Relaxed structures: I-42d CuAlSe2(110) on F-43m SiC(110)

2 cells of CuAlSe2(110) on 6 of SiC(110), with [1-10] along [1-1-1]; the film is strained by −3.2% and −4.4% in the plane and +3.3% along its normal. The learned potential PET-MAD placed the film on the substrate, for up to three pairs of terminations. DFT then relaxed up to 6 Å on each side of the interface, with the rest of the substrate held and the rest of the film rigid, and the same atoms of each slab alone.

The interface (24 Al, 72 C, 24 Cu, 48 Se and 72 Si atoms), relaxed in r2SCAN+rVV10:
240
Lattice="6.1523 4.3503 0 -6.1523 8.7007 0 0 0 56" pbc="T T F"
C -0.002 1.129 7.255
C -3.079 5.479 7.255
C -0.002 5.479 7.255
C 3.074 5.479 7.255
C -3.079 9.83 7.255
C -0.002 9.83 7.255
Si 1.534 1.952 7.492
Si -1.542 6.303 7.492
Si 1.534 6.303 7.492
Si 4.61 6.303 7.492
Si -1.542 10.653 7.492
Si 1.534 10.653 7.492
Si -0.001 0.003 8.724
Si -3.077 4.353 8.724
Si -0.001 4.353 8.724
Si 3.075 4.353 8.724
Si -3.077 8.703 8.724
Si -0.001 8.703 8.724
C -1.54 3.291 8.762
C 1.536 3.291 8.762
C 4.612 3.291 8.762
C -4.616 7.641 8.762
C -1.54 7.641 8.762
C 1.536 7.641 8.762
C -0.002 1.084 10.306
Si 1.537 2.173 10.332
C -3.078 5.435 10.306
C -0.002 5.435 10.306
C 3.075 5.435 10.306
Si -1.539 6.523 10.332
Si 1.537 6.523 10.332
Si 4.613 6.523 10.332
C -3.078 9.785 10.306
C -0.002 9.785 10.306
Si -1.539 10.873 10.332
Si 1.537 10.873 10.332
Si -0.001 0.002 11.847
Si -3.077 4.353 11.847
Si -0.001 4.353 11.847
Si 3.075 4.353 11.847
Si -3.077 8.703 11.847
Si -0.001 8.703 11.847
C -1.54 3.267 11.851
C 1.536 3.267 11.851
C 4.613 3.267 11.851
C -4.616 7.617 11.851
C -1.54 7.617 11.851
C 1.536 7.617 11.851
C 0 1.088 13.385
Si -1.538 2.175 13.385
Si 1.538 2.175 13.385
C -3.076 5.438 13.385
C 0 5.438 13.385
C 3.076 5.438 13.385
Si -4.614 6.526 13.385
Si -1.538 6.525 13.385
Si 1.538 6.525 13.385
C -3.076 9.788 13.385
C 0 9.788 13.385
Si -1.538 10.876 13.385
Si 0 0 14.924
C -1.538 3.263 14.924
C 1.538 3.263 14.924
C 4.614 3.263 14.924
Si -3.076 4.35 14.924
Si 0 4.35 14.924
Si 3.076 4.35 14.924
C -4.614 7.613 14.924
C -1.538 7.613 14.924
C 1.538 7.613 14.924
Si -3.076 8.701 14.924
Si 0 8.701 14.924
C 0 1.088 16.462
Si -1.538 2.175 16.462
Si 1.538 2.175 16.462
C -3.076 5.438 16.462
C 0 5.438 16.462
C 3.076 5.438 16.462
Si -4.614 6.526 16.462
Si -1.538 6.525 16.462
Si 1.538 6.525 16.462
C -3.076 9.788 16.462
C 0 9.788 16.462
Si -1.538 10.876 16.462
Si 0 0 18
C -1.538 3.263 18
C 1.538 3.263 18
C 4.614 3.263 18
Si -3.076 4.35 18
Si 0 4.35 18
Si 3.076 4.35 18
C -4.614 7.613 18
C -1.538 7.613 18
C 1.538 7.613 18
Si -3.076 8.701 18
Si 0 8.701 18
C -0.001 1.093 19.539
Si 1.54 2.176 19.532
C -3.077 5.444 19.534
C -0.003 5.433 19.529
Si -4.618 6.53 19.544
Si -1.534 6.525 19.532
Si 1.535 6.521 19.54
Si 4.611 6.528 19.547
C -3.078 9.788 19.527
Si -1.538 10.872 19.541
C 3.076 5.433 19.555
C 0.001 9.785 19.552
C -1.552 3.26 21.092
C 1.531 3.264 21.073
Si 3.08 4.338 21.097
Si -0.007 4.351 21.073
Si 6.146 4.35 21.07
C -4.624 7.612 21.081
C -1.54 7.619 21.067
C 1.545 7.602 21.076
Si -3.08 8.7 21.062
Si 0.008 8.694 21.098
Si 3.063 8.696 21.058
C -1.529 11.961 21.084
C -0.039 1.098 22.621
Si 1.527 2.144 22.577
C -3.103 5.457 22.594
C 0.002 5.46 22.567
Si -1.544 6.5 22.571
Si 1.545 6.518 22.639
C -3.067 9.817 22.553
Si -1.525 10.865 22.622
Si -1.549 2.197 22.664
C 3.072 5.405 22.687
Si -4.626 6.556 22.664
C -0.006 9.764 22.682
Si 3.063 8.615 24.001
C 1.487 3.218 24.126
C -1.524 3.385 24.126
C -1.586 7.588 24.102
C -4.585 7.734 24.1
Si -3.062 8.785 24.134
Si 0.031 12.969 24.072
Si 3.093 4.22 24.159
Si 0.042 4.483 24.197
C 1.578 7.578 24.177
Si 0.046 8.547 24.164
C -1.528 11.913 24.229
Cu 1.018 6.11 25.505
Se 0.955 1.981 25.637
Se -2.161 6.379 25.612
Al -1.974 10.457 25.628
Cu -4.478 6.896 25.887
Al -1.334 2.835 25.964
Se 3.308 5.309 26.279
Se 0.126 9.497 26.253
Se -2.407 3.99 27.86
Se -5.521 8.302 27.899
Al -1.692 6.236 27.997
Se 0.63 6.221 28.037
Se -2.587 10.634 28.009
Al 4.399 4.09 28.083
Cu 1.371 8.458 28.064
Cu 1.231 1.864 28.181
Cu -1.83 3.148 30.001
Al 1.363 5.24 30.045
Al -4.816 7.431 30.017
Se -2.455 7.356 29.967
Se 0.627 9.531 30.05
Cu -1.732 9.621 30.016
Se 0.542 3.027 30.094
Se 3.722 5.213 30.065
Al 1.34 1.974 32.072
Se -2.461 4.097 32.087
Cu 4.396 4.18 32.067
Se 0.607 6.263 32.058
Cu -1.756 6.355 32.067
Se -5.546 8.439 32.058
Al 1.34 8.5 32.072
Se -2.461 10.623 32.087
Se 0.617 3.011 34.092
Al -1.736 3.062 34.108
Se 3.685 5.176 34.12
Cu 1.322 5.271 34.108
Cu -4.83 7.446 34.108
Se -2.468 7.351 34.12
Se 0.617 9.537 34.092
Al -1.736 9.587 34.108
Cu 1.32 2.005 36.138
Se -2.469 4.088 36.129
Al 4.416 4.149 36.142
Al -1.736 6.324 36.142
Cu 1.32 8.53 36.138
Se -2.469 10.614 36.129
Se 0.616 6.272 36.158
Se -5.537 8.447 36.158
Se 0.609 3.001 38.191
Cu -1.754 3.095 38.178
Al 1.341 5.237 38.178
Se 3.693 5.186 38.162
Al -4.812 7.412 38.178
Se -2.459 7.362 38.162
Se 0.609 9.526 38.191
Cu -1.754 9.621 38.178
Al 1.34 1.974 40.213
Se -2.461 4.097 40.229
Cu 4.396 4.18 40.209
Se 0.607 6.263 40.2
Cu -1.756 6.355 40.209
Se -5.546 8.439 40.2
Al 1.34 8.5 40.213
Se -2.461 10.623 40.229
Se 0.617 3.011 42.233
Al -1.736 3.062 42.249
Cu 1.322 5.271 42.249
Cu -4.83 7.446 42.249
Se 0.617 9.537 42.233
Al -1.736 9.587 42.249
Se 3.685 5.176 42.262
Se -2.468 7.351 42.262
Cu 1.327 1.996 44.27
Se -2.449 4.095 44.303
Al 4.438 4.165 44.268
Al -1.714 6.34 44.268
Se 0.632 6.251 44.291
Se -5.52 8.426 44.291
Cu 1.327 8.521 44.27
Se -2.449 10.621 44.303
Se 3.695 5.281 46.221
Se -2.457 7.456 46.221
Se 0.509 2.958 46.295
Al 1.327 5.168 46.325
Al -4.825 7.343 46.325
Se 0.509 9.483 46.295
Cu -1.949 3.315 46.599
Cu -1.949 9.84 46.599
Al 1.805 1.61 47.741
Cu 4.596 3.712 47.665
Cu -1.556 5.887 47.665
Al 1.805 8.135 47.741
Se 0.706 6.166 48.368
Se -5.446 8.341 48.368
Se -2.374 4.076 48.822
Se -2.374 10.601 48.822

The strained slab of I-42d CuAlSe2(110) alone (24 Al, 24 Cu and 48 Se atoms), relaxed in r2SCAN+rVV10:
96
Lattice="6.1523 4.3503 0 -6.1523 8.7007 0 0 0 38.4" pbc="T T F"
Se 0.681 2.847 7.515
Se 0.682 9.372 7.515
Se 3.745 4.96 7.975
Se -2.407 7.135 7.975
Al -1.291 2.574 8.614
Al -1.291 9.1 8.614
Cu 1.485 4.66 8.68
Cu -4.667 6.835 8.68
Cu 1.106 2.09 9.739
Cu 1.106 8.615 9.74
Al 4.365 3.952 10.021
Al -1.788 6.127 10.021
Se -2.606 3.915 10.055
Se 0.585 6.233 10.125
Se -5.567 8.408 10.125
Se -2.606 10.44 10.055
Se 0.597 2.868 12.046
Se 0.597 9.393 12.046
Cu -1.779 2.947 12.082
Se 3.681 5.026 12.062
Al 1.33 5.117 12.089
Se -2.471 7.202 12.062
Al -4.822 7.293 12.089
Cu -1.779 9.473 12.082
Al 1.311 1.839 14.112
Se -2.49 3.962 14.127
Cu 4.367 4.045 14.107
Se 0.578 6.128 14.098
Cu -1.785 6.22 14.107
Se -5.575 8.303 14.098
Al 1.311 8.364 14.112
Se -2.49 10.487 14.127
Al -1.765 2.926 16.148
Se 0.588 2.876 16.132
Cu 1.293 5.135 16.148
Cu -4.859 7.31 16.148
Se 0.588 9.401 16.132
Al -1.765 9.452 16.148
Se 3.656 5.041 16.16
Se -2.497 7.216 16.16
Cu 1.291 1.869 18.178
Se -2.498 3.953 18.169
Al 4.387 4.014 18.183
Se 0.586 6.137 18.198
Al -1.765 6.189 18.183
Se -5.566 8.312 18.198
Cu 1.291 8.395 18.178
Se -2.498 10.478 18.169
Se 0.579 2.866 20.231
Cu -1.783 2.96 20.218
Al 1.312 5.102 20.218
Se 3.664 5.051 20.202
Se -2.489 7.226 20.202
Al -4.841 7.277 20.218
Se 0.579 9.391 20.231
Cu -1.783 9.486 20.218
Cu 4.367 4.045 22.249
Se 0.578 6.128 22.24
Cu -1.785 6.22 22.249
Se -5.575 8.303 22.24
Al 1.311 1.839 22.253
Se -2.49 3.962 22.269
Al 1.311 8.364 22.253
Se -2.49 10.487 22.269
Al -1.765 2.926 24.289
Se 0.588 2.876 24.273
Se 3.656 5.041 24.302
Cu 1.293 5.135 24.289
Se -2.497 7.216 24.302
Cu -4.859 7.31 24.289
Se 0.588 9.401 24.273
Al -1.765 9.452 24.289
Cu 1.298 1.86 26.31
Se -2.478 3.96 26.343
Al 4.409 4.029 26.308
Se 0.603 6.116 26.331
Al -1.743 6.204 26.308
Se -5.55 8.291 26.331
Cu 1.298 8.386 26.31
Se -2.478 10.485 26.343
Se 0.48 2.822 28.335
Se 3.666 5.146 28.261
Se -2.486 7.321 28.261
Se 0.48 9.348 28.335
Al 1.298 5.032 28.365
Al -4.855 7.207 28.365
Cu -1.978 3.179 28.639
Cu -1.978 9.705 28.639
Cu 4.567 3.577 29.705
Cu -1.585 5.752 29.705
Al 1.776 1.474 29.781
Al 1.776 8 29.781
Se 0.677 6.031 30.408
Se -5.475 8.206 30.408
Se -2.403 3.94 30.862
Se -2.403 10.466 30.862
